Relaxed point defects in Mg2Mo3O8 (P63mc)

Each is one defect in a periodic cell, named by the atoms that it adds and removes. Nearby atoms may have rearranged, and its site needn't be the most stable one. Unless it was free, the lattice is the bulk crystal's, which may come from another functional.

One O vacancy (Mg12Mo18O47), relaxed in r2SCAN:
77
Lattice="8.6304 4.9828 0 -8.6304 4.9828 0 2.8768 4.9828 9.9235" pbc="T T T"
Mg -5.768 6.632 0.13
Mg 5.771 6.637 0.13
Mg -0.003 6.662 0.13
O -2.86 3.311 1.332
O 2.861 3.31 1.332
O -4.333 5.804 1.332
O -1.438 5.833 1.332
O 1.436 5.833 1.332
O 4.333 5.805 1.332
O 0 3.379 1.424
O -7.202 5.806 1.352
O 7.203 5.808 1.352
O -2.927 8.276 1.424
O -0.001 8.317 1.352
O 2.927 8.276 1.424
Mo -4.125 4.244 2.486
Mo 4.125 4.245 2.486
Mo -1.613 4.271 2.486
Mo 1.613 4.271 2.486
Mo -2.892 6.433 2.486
Mo 2.892 6.433 2.486
Mo 8.631 6.428 2.53
Mo -1.252 9.243 2.53
Mo 1.252 9.242 2.53
O 0 4.869 3.648
O -4.216 7.531 3.648
O 4.216 7.531 3.648
O 1.317 2.553 3.659
O 5.761 4.847 3.659
O -1.553 7.549 3.659
O 1.553 7.549 3.659
O 7.314 7.536 3.659
O 2.869 9.829 3.659
O -2.877 4.983 3.903
O 2.877 4.983 3.902
Mg -5.764 6.638 4.44
Mg 5.764 6.638 4.44
Mg 0 6.655 4.44
Mg -2.892 8.295 5.09
Mg 2.892 8.296 5.09
Mg 8.63 8.322 5.09
O 1.433 4.15 6.293
O -2.876 6.65 6.295
O 2.877 6.65 6.293
O -4.31 9.131 6.293
O -1.434 9.136 6.266
O 1.436 9.138 6.266
O 4.31 9.132 6.295
O 7.197 9.132 6.295
O -0.001 11.623 6.266
O 0.001 6.641 6.401
O 5.751 6.644 6.401
O 2.879 11.628 6.401
Mo 0.001 8.515 7.444
Mo -1.257 10.69 7.444
Mo 1.256 10.692 7.444
Mo 1.621 5.708 7.453
Mo 4.132 5.708 7.453
Mo -5.754 8.516 7.453
Mo 5.753 8.515 7.455
Mo 4.498 10.692 7.455
Mo 7.01 10.69 7.455
O -1.324 7.413 8.599
O 1.333 7.415 8.6
O 4.423 7.409 8.608
O 7.082 7.405 8.599
O -2.875 10.086 8.6
O 2.872 10.096 8.599
O 8.633 10.091 8.608
O 1.542 12.395 8.6
O 4.205 12.396 8.608
O 2.877 4.983 8.867
O 0 9.966 8.857
O 5.754 9.966 8.87
Mg -2.871 8.301 9.402
Mg 2.877 8.312 9.402
Mg 8.624 8.301 9.402
